Relaxed crystal structures

Bi2GaAlO6 (Cm), relaxed in r2SCAN+rVV10:
{"group": "Cm", "cell": {"a": 5.191, "b": 5.174, "c": 9.125, "beta": 88.04}, "sites": [["Bi", "2a", 0, 0, 0], ["Bi", "2a", -0.0138, 0, 0.5079], ["Ga", "2a", 0.5273, 0, 0.2803], ["Al", "2a", 0.5329, 0, 0.7871], ["O", "2a", 0.5497, 0, 0.0788], ["O", "2a", 0.5544, 0, 0.5943], ["O", "4b", 0.2802, 0.2527, 0.3485], ["O", "4b", 0.2859, 0.2519, 0.8425]]}
